Relaxed structures from a DFT study of one Al atom on free-standing monolayer 1H-WSe2 with O in place of one Se of the upper face

They can include metastable forms and reference structures, such as a clean host or a free molecule. Learned potentials proposed many of the starting structures, and made any amorphous part.

A slab (AlOSe53W27, net moment 1 μB), relaxed in r2SCAN+rVV10:
82
Lattice="14.8463 8.5715 0 -14.8463 8.5715 0 0 0 17" pbc="T T F"
Se 0.066 0.519 6.377
Se -2.05 13.909 6.529
Se 11.513 8.596 6.902
Al -0.564 15.551 6.921
Se -4.974 2.878 7.049
Se 1.725 2.944 7.011
Se -1.693 2.965 6.969
Se 9.8 5.671 7.024
Se -6.609 5.709 7.129
Se -3.317 5.739 7.089
Se 3.318 5.72 7.109
Se 6.575 5.685 7.101
Se 0.009 5.753 7.065
Se -11.534 8.529 7.119
Se -8.262 8.548 7.146
Se -4.975 8.542 7.134
Se -1.653 8.555 7.111
Se 1.669 8.56 7.115
Se 4.956 8.557 7.116
Se 8.223 8.56 7.057
Se -3.35 11.309 7.084
Se -9.887 11.4 7.118
Se -6.626 11.383 7.11
Se 0.038 11.379 7.095
Se 3.312 11.418 7.143
Se 6.587 11.424 7.122
Se 4.948 14.27 7.15
Se 1.597 14.303 7.3
W -1.571 0.962 8.472
W -3.275 15.215 8.539
W 1.551 1.002 8.597
W -3.302 3.804 8.712
W 0.01 3.807 8.669
W 8.244 6.657 8.729
W 9.928 9.512 8.666
W -1.659 12.334 8.672
W -4.952 12.36 8.731
W 3.306 3.806 8.765
W -8.244 6.645 8.813
W -4.949 6.644 8.794
W -1.648 6.646 8.76
W 1.655 6.652 8.769
W 4.96 6.653 8.783
W -9.92 9.513 8.796
W -6.611 9.503 8.805
W -3.312 9.483 8.791
W 0.004 9.496 8.775
W 3.319 9.499 8.791
W 6.617 9.506 8.768
W 1.654 12.306 8.826
W -8.249 12.365 8.783
W 4.961 12.367 8.816
W 8.258 12.36 8.771
W 3.334 15.195 8.853
W 0.279 15.476 9.215
O -0.021 0.202 9.65
Se 11.692 8.543 10.203
Se -1.613 2.745 10.281
Se -4.864 14.322 10.319
Se -1.642 14.316 10.307
Se 1.601 2.801 10.362
Se -3.279 5.663 10.428
Se -0.001 5.656 10.401
Se 3.298 5.695 10.443
Se 6.63 5.708 10.436
Se -1.643 8.536 10.444
Se 1.652 8.544 10.446
Se -11.689 8.614 10.4
Se 8.323 8.56 10.387
Se -6.579 11.436 10.441
Se -3.281 11.44 10.398
Se -0.06 11.407 10.422
Se 9.941 11.372 10.384
Se -9.856 5.693 10.504
Se -6.58 5.677 10.462
Se -4.953 8.547 10.469
Se 4.98 8.549 10.45
Se -8.274 8.562 10.474
Se -9.909 11.42 10.451
Se 3.322 11.371 10.48
Se 6.63 11.395 10.452
Se 1.797 14.146 10.623

A slab (AlOSe53W27, net moment 1 μB), relaxed in r2SCAN+rVV10:
82
Lattice="14.8463 8.5715 0 -14.8463 8.5715 0 0 0 17" pbc="T T F"
Se -0.007 0.334 6.535
Se -1.954 14.085 6.687
Se 1.939 14.086 6.689
Se -1.705 2.936 6.906
Se 1.692 2.936 6.906
Se -9.864 5.714 7.019
Se -6.607 5.708 7.019
Se -3.329 5.733 6.991
Se -0.007 5.75 6.961
Se 3.316 5.732 6.991
Se 6.594 5.708 7.019
Se 9.85 5.713 7.019
Se -11.547 8.57 6.952
Se -8.259 8.569 7.016
Se -4.981 8.559 7.02
Se -1.671 8.566 6.988
Se 1.658 8.565 6.987
Se 4.968 8.558 7.019
Se 8.246 8.569 7.016
Se 11.534 8.57 6.952
Se -9.889 11.428 6.999
Se -6.615 11.419 7.019
Se -3.351 11.37 6.998
Se -0.007 11.4 6.985
Se 3.337 11.37 6.997
Se 6.602 11.42 7.018
Se 9.876 11.429 6.999
Al -0.008 15.222 7.194
W -1.62 1.008 8.5
W 1.606 1.008 8.5
W -3.304 3.822 8.643
W -0.007 3.813 8.581
W 3.29 3.821 8.643
W -1.663 6.663 8.649
W 1.65 6.663 8.649
W -0.006 9.497 8.649
W -1.681 12.337 8.624
W 1.668 12.336 8.624
W -3.287 15.233 8.632
W 3.273 15.233 8.632
W 6.589 3.805 8.684
W -8.245 6.668 8.689
W -4.962 6.658 8.684
W 4.949 6.657 8.684
W 8.232 6.668 8.689
W -9.933 9.521 8.658
W -6.621 9.521 8.691
W -3.319 9.498 8.675
W 3.306 9.497 8.675
W 6.608 9.521 8.69
W 9.919 9.521 8.658
W -4.961 12.369 8.678
W 4.948 12.369 8.677
W 8.244 12.377 8.684
O -0.007 0.273 9.59
W -0.006 15.538 9.626
Se -4.928 2.85 10.327
Se -1.621 2.824 10.252
Se 1.608 2.824 10.253
Se 4.915 2.849 10.327
Se -9.92 5.73 10.323
Se -3.293 5.703 10.33
Se -0.006 5.685 10.289
Se 3.28 5.702 10.33
Se 9.906 5.73 10.323
Se -11.671 8.591 10.262
Se -8.292 8.577 10.347
Se -1.65 8.552 10.327
Se 1.638 8.552 10.327
Se 8.279 8.578 10.347
Se 11.657 8.591 10.262
Se -3.306 11.4 10.329
Se -0.007 11.41 10.283
Se 3.293 11.399 10.329
Se -6.605 5.706 10.357
Se 6.591 5.705 10.357
Se -4.966 8.56 10.352
Se 4.953 8.56 10.351
Se -6.609 11.428 10.354
Se 6.596 11.428 10.353
Se -1.791 14.157 10.465
Se 1.778 14.156 10.465

A slab (AlOSe53W27, net moment 1 μB), relaxed in r2SCAN+rVV10:
82
Lattice="14.8463 8.5715 0 -14.8463 8.5715 0 0 0 17" pbc="T T F"
Se 0.422 16.823 6.377
Se -1.769 3.392 6.529
Al -1.09 1.283 6.92
Se 1.694 2.872 6.902
Se 0.018 5.819 7.024
Se -11.425 8.553 6.969
Se -9.86 11.437 7.049
Se 1.694 14.175 7.012
Se -6.604 5.724 7.111
Se 3.309 5.739 7.057
Se 6.608 5.725 7.122
Se -3.37 5.817 7.084
Se -8.211 8.572 7.089
Se -4.954 8.607 7.134
Se -1.668 8.616 7.11
Se 1.643 8.605 7.101
Se 4.94 8.571 7.116
Se 8.24 8.563 7.143
Se -6.59 11.438 7.129
Se -0.022 11.431 7.118
Se 3.302 11.407 7.109
Se 6.586 11.415 7.115
Se 9.843 11.419 7.096
Se -3.305 11.451 7.146
Se -1.685 14.293 7.119
Se 4.985 14.256 7.065
Se 9.893 5.721 7.15
Se 11.597 8.607 7.301
W -0.026 3.799 8.539
W -13.222 9.448 8.471
W 0.099 15.296 8.597
W -3.327 3.84 8.672
W 3.281 3.787 8.666
W -1.659 6.679 8.731
W 1.65 6.673 8.729
W -9.894 9.526 8.711
W 3.299 15.228 8.669
W 6.583 3.809 8.771
W -8.259 6.674 8.76
W -4.971 6.696 8.791
W 4.931 6.657 8.768
W 8.238 6.661 8.816
W -6.611 9.533 8.793
W -3.304 9.543 8.805
W -0.006 9.531 8.783
W 3.289 9.519 8.783
W 6.575 9.516 8.791
W 9.837 9.555 8.827
W -4.963 12.386 8.813
W -1.64 12.404 8.796
W 1.65 12.375 8.765
W 4.941 12.382 8.768
W 8.229 12.39 8.775
W 11.501 6.655 8.853
W 13.271 9.164 9.215
O -14.654 8.486 9.649
Se 1.559 2.743 10.202
Se -1.62 2.835 10.308
Se -0.004 5.621 10.319
Se -11.656 8.594 10.281
Se 4.885 2.846 10.384
Se -4.931 2.918 10.422
Se -9.94 5.742 10.401
Se -6.626 5.725 10.444
Se -3.291 5.691 10.399
Se 3.26 5.653 10.387
Se -1.646 8.549 10.442
Se 1.636 8.545 10.436
Se -8.295 8.577 10.428
Se 4.921 8.553 10.45
Se 3.29 11.437 10.443
Se 6.581 11.438 10.446
Se -1.535 14.384 10.401
Se 1.633 14.354 10.362
Se 6.561 5.701 10.452
Se -4.96 8.586 10.469
Se 8.195 8.578 10.481
Se -6.633 11.429 10.462
Se 0.005 11.441 10.451
Se -3.287 11.454 10.473
Se -4.98 14.259 10.504
Se 11.36 8.512 10.623
